Relaxed structures: I222 Ag2BaSnS4(010) on C2/m BiSe2(10-1)

2 cells of Ag2BaSnS4(010) on 2 of BiSe2(10-1), with [001] along [010]; the film is strained by +2.9% and −1.7% in the plane and +0.1% along its normal. The learned potential PET-MAD placed the film on the substrate, for up to three pairs of terminations. DFT then relaxed up to 6 Å on each side of the interface, with the rest of the substrate held and the rest of the film rigid, and the same atoms of each slab alone.

The interface (28 Ag, 14 Ba, 32 Bi, 56 S, 64 Se and 14 Sn atoms), relaxed in r2SCAN+rVV10:
208
Lattice="8.3243 0 0 0 13.4542 0 0 0 64" pbc="T T F"
Se 4.155 5.609 7.437
Se 8.317 5.609 7.437
Bi 0.011 1.251 7.819
Bi 4.173 1.251 7.819
Se 4.151 12.259 8.45
Se 8.313 12.259 8.45
Bi 2.064 6.585 8.997
Bi 6.227 6.585 8.997
Se 4.159 8.804 8.967
Se 8.321 8.804 8.967
Se 2.091 1.563 9.678
Se 6.253 1.563 9.678
Se 2.083 3.751 10.541
Se 6.246 3.751 10.541
Se 0.003 9.661 11.176
Se 4.165 9.661 11.176
Bi 2.079 11.797 11.243
Bi 6.241 11.797 11.243
Se 0.001 6.314 11.707
Se 4.163 6.314 11.707
Se 0.001 0.224 12.264
Se 4.163 0.224 12.264
Bi 0 3.767 12.643
Bi 4.162 3.767 12.643
Bi 2.081 7.381 13.511
Bi 6.243 7.381 13.511
Se 2.081 10.905 13.891
Se 6.243 10.905 13.891
Se 2.081 4.823 14.463
Se 6.243 4.823 14.463
Bi 0 12.743 14.821
Bi 4.162 12.743 14.821
Se 2.081 1.449 14.934
Se 6.243 1.449 14.934
Se 0 7.417 15.601
Se 4.162 7.417 15.601
Se 0 9.574 16.558
Se 4.162 9.574 16.558
Se 2.081 2.087 17.225
Se 6.243 2.087 17.225
Bi 0 4.247 17.338
Bi 4.162 4.247 17.338
Se 2.081 12.167 17.696
Se 6.243 12.167 17.696
Se 2.081 6.086 18.268
Se 6.243 6.086 18.268
Bi 2.081 9.61 18.648
Bi 6.243 9.61 18.648
Bi 0 13.224 19.516
Bi 4.162 13.224 19.516
Se 0 3.294 19.895
Se 4.162 3.294 19.895
Se 0 10.666 20.468
Se 4.162 10.666 20.468
Bi 2.081 5.132 20.825
Bi 6.243 5.132 20.825
Se 0 7.292 20.939
Se 4.162 7.292 20.939
Se 2.081 13.26 21.606
Se 6.243 13.26 21.606
Se 2.081 1.963 22.562
Se 6.243 1.963 22.562
Se 0 7.931 23.229
Se 4.162 7.931 23.229
Bi 2.081 10.09 23.343
Bi 6.243 10.09 23.343
Se 0 4.556 23.7
Se 4.162 4.556 23.7
Se 0 11.929 24.273
Se 4.162 11.929 24.273
Bi 0 1.998 24.652
Bi 4.162 1.998 24.652
Bi 6.371 5.666 25.538
Bi 2.1 5.604 25.626
Se 6.191 9.129 25.865
Se 2 9.155 25.896
Se 2.133 3.003 26.454
Se 6.206 3.106 26.516
Bi 4.121 11.047 26.842
Bi 8.243 10.99 26.809
Se 2.048 13.044 26.939
Se 6.115 13.216 26.986
Se 0.076 5.737 27.602
Se 4.114 5.768 27.708
Se 3.292 7.786 28.64
Se 7.27 8.5 28.825
Bi 8.01 2.859 28.924
Se 2.09 0.415 29.18
Se 6.276 0.523 29.279
Bi 3.994 2.505 29.256
Se 6.321 10.398 29.921
Bi 0.871 7.195 30.226
Se 6.307 4.232 30.398
Bi 4.697 8.408 30.993
Se 2.202 2.803 31.268
Se 2.106 9.277 31.546
S 7.438 1.026 32.104
S 4.344 12.001 32.193
S 4.13 5.694 32.323
S 7.404 7.805 32.457
Ag 7.031 3.387 32.835
Ag 4.021 3.281 33.214
Ba 1.771 0.042 33.467
Sn 5.881 13.328 33.475
Ag 7.359 9.956 33.562
Ag 4.339 10.068 33.684
Sn 5.836 6.493 33.798
Ba 1.694 6.681 33.988
S 4.512 1.396 34.786
S 7.276 4.893 34.803
S 7.307 11.96 34.891
S 4.587 8.096 35.112
S 0.358 1.905 35.779
S 3.205 4.603 35.837
S 3.127 11.394 35.781
S 0.269 8.67 35.905
Ag 3.307 0.018 37.059
Ag 0.265 13.344 37.137
Ba 5.907 3.186 37.161
Sn 1.736 3.259 37.196
Sn 1.763 10.027 37.219
Ag 3.315 6.59 37.276
Ag 0.222 6.691 37.305
Ba 5.93 10.101 37.255
S 3.157 1.924 38.6
S 0.352 4.653 38.6
S 3.157 8.651 38.6
S 0.352 11.38 38.6
S 7.331 1.274 39.387
S 4.5 5.303 39.389
S 7.331 8.001 39.387
S 4.5 12.03 39.389
Ag 4.358 3.293 40.779
Ag 7.466 3.287 40.776
Ba 1.752 6.651 40.788
Sn 5.916 6.652 40.784
Ag 4.358 10.02 40.779
Ag 7.466 10.014 40.776
Ba 1.752 13.378 40.788
Sn 5.916 13.379 40.784
S 4.514 1.289 42.179
S 7.319 5.287 42.179
S 4.514 8.016 42.179
S 7.319 12.014 42.179
S 0.338 1.939 42.967
S 3.168 4.638 42.966
S 0.338 8.666 42.967
S 3.168 11.365 42.966
Sn 1.754 3.288 44.363
Ba 5.915 3.288 44.367
Ag 0.196 6.656 44.358
Ag 3.304 6.65 44.354
Sn 1.754 10.015 44.363
Ba 5.915 10.015 44.367
Ag 0.196 13.383 44.358
Ag 3.304 13.377 44.354
S 3.157 1.924 45.757
S 0.352 4.653 45.758
S 3.157 8.651 45.757
S 0.352 11.38 45.758
S 7.331 1.274 46.545
S 4.5 5.303 46.546
S 7.331 8.001 46.545
S 4.5 12.03 46.546
Ag 4.358 3.293 47.937
Ag 7.466 3.287 47.933
Ba 1.752 6.651 47.946
Sn 5.916 6.652 47.942
Ag 4.358 10.02 47.937
Ag 7.466 10.014 47.933
Ba 1.752 13.378 47.946
Sn 5.916 13.379 47.942
S 4.514 1.289 49.336
S 7.319 5.287 49.336
S 4.514 8.016 49.336
S 7.319 12.014 49.336
S 0.338 1.939 50.124
S 3.168 4.638 50.123
S 0.338 8.666 50.124
S 3.168 11.365 50.123
Sn 1.753 3.29 51.515
Ag 3.303 6.628 51.526
Ag 0.202 6.679 51.531
Sn 1.753 10.018 51.515
Ag 0.202 13.406 51.531
Ag 3.303 13.355 51.526
Ba 5.913 3.288 51.571
Ba 5.913 10.015 51.571
S 3.157 1.911 52.891
S 0.344 4.667 52.893
S 3.157 8.638 52.891
S 0.344 11.394 52.893
S 7.293 1.366 53.873
S 4.532 5.213 53.873
S 7.293 8.094 53.873
S 4.532 11.94 53.873
Ba 1.746 6.647 55.002
Ba 1.746 13.374 55.002
Ag 4.435 3.156 55.153
Ag 7.385 3.424 55.152
Ag 4.435 9.883 55.153
Ag 7.385 10.152 55.152
Sn 5.91 6.658 55.291
Sn 5.91 13.385 55.291
S 4.304 1.19 56.545
S 7.51 5.391 56.542
S 4.304 7.918 56.545
S 7.51 12.118 56.542

The strained slab of I222 Ag2BaSnS4(010) alone (28 Ag, 14 Ba, 56 S and 14 Sn atoms), relaxed in r2SCAN+rVV10:
112
Lattice="8.3243 0 0 0 13.4542 0 0 0 38.4" pbc="T T F"
S 7.506 1.183 7.013
S 4.307 5.393 7.011
S 7.504 7.912 7.013
S 4.308 12.119 7.012
Sn 5.905 6.652 8.268
Sn 5.906 13.379 8.268
Ag 7.358 3.146 8.408
Ag 4.451 3.431 8.407
Ag 7.359 9.873 8.411
Ag 4.451 10.157 8.408
Ba 1.743 6.65 8.566
Ba 1.745 13.378 8.566
S 4.529 1.376 9.682
S 7.281 5.201 9.684
S 4.528 8.102 9.683
S 7.281 11.929 9.686
S 0.334 1.917 10.674
S 3.152 4.658 10.674
S 0.335 8.644 10.675
S 3.152 11.385 10.675
Ba 5.905 3.287 12.02
Ag 0.203 6.633 12.033
Ag 3.282 6.666 12.035
Ba 5.905 10.014 12.021
Ag 0.197 13.357 12.027
Ag 3.281 13.394 12.035
Sn 1.744 3.286 12.056
Sn 1.744 10.014 12.056
S 3.147 1.922 13.441
S 0.342 4.652 13.441
S 3.147 8.649 13.441
S 0.342 11.379 13.441
S 7.321 1.273 14.228
S 4.49 5.301 14.229
S 7.321 8 14.228
S 4.49 12.028 14.229
Ag 4.348 3.291 15.62
Ag 7.456 3.285 15.616
Ba 1.742 6.65 15.629
Sn 5.906 6.65 15.625
Ag 4.348 10.018 15.62
Ag 7.456 10.012 15.616
Ba 1.742 13.377 15.629
Sn 5.906 13.377 15.625
S 4.505 1.288 17.02
S 7.309 5.286 17.019
S 4.505 8.015 17.02
S 7.309 12.013 17.019
S 0.328 1.938 17.808
S 3.158 4.636 17.806
S 0.328 8.665 17.808
S 3.158 11.363 17.806
Sn 1.744 3.287 19.204
Ba 5.904 3.286 19.208
Ag 3.294 6.649 19.195
Ag 0.186 6.655 19.199
Sn 1.744 10.014 19.204
Ba 5.904 10.013 19.208
Ag 0.186 13.382 19.199
Ag 3.294 13.376 19.195
S 3.147 1.922 20.598
S 0.342 4.652 20.598
S 3.147 8.649 20.598
S 0.342 11.379 20.598
S 7.321 1.273 21.385
S 4.49 5.301 21.386
S 7.321 8 21.385
S 4.49 12.028 21.386
Ag 4.348 3.291 22.777
Ag 7.456 3.285 22.773
Ba 1.742 6.65 22.786
Sn 5.906 6.65 22.782
Ag 4.348 10.018 22.777
Ag 7.456 10.012 22.773
Ba 1.742 13.377 22.786
Sn 5.906 13.377 22.782
S 4.505 1.288 24.177
S 7.309 5.286 24.177
S 4.505 8.015 24.177
S 7.309 12.013 24.177
S 0.328 1.938 24.965
S 3.158 4.636 24.964
S 0.328 8.665 24.965
S 3.158 11.363 24.964
Sn 1.743 3.289 26.356
Ba 5.903 3.287 26.412
Ag 3.293 6.626 26.367
Ag 0.192 6.678 26.372
Sn 1.743 10.016 26.356
Ba 5.903 10.014 26.412
Ag 0.192 13.405 26.372
Ag 3.293 13.353 26.367
S 3.147 1.909 27.732
S 0.334 4.665 27.734
S 3.147 8.636 27.732
S 0.334 11.393 27.734
S 7.283 1.365 28.713
S 4.522 5.211 28.714
S 7.283 8.092 28.713
S 4.522 11.938 28.714
Ba 1.736 6.645 29.843
Ba 1.736 13.373 29.843
Ag 4.425 3.155 29.994
Ag 7.375 3.423 29.992
Ag 4.425 9.882 29.994
Ag 7.375 10.15 29.992
Sn 5.9 6.656 30.131
Sn 5.9 13.383 30.131
S 4.294 1.189 31.386
S 7.5 5.39 31.383
S 4.294 7.916 31.386
S 7.5 12.117 31.383
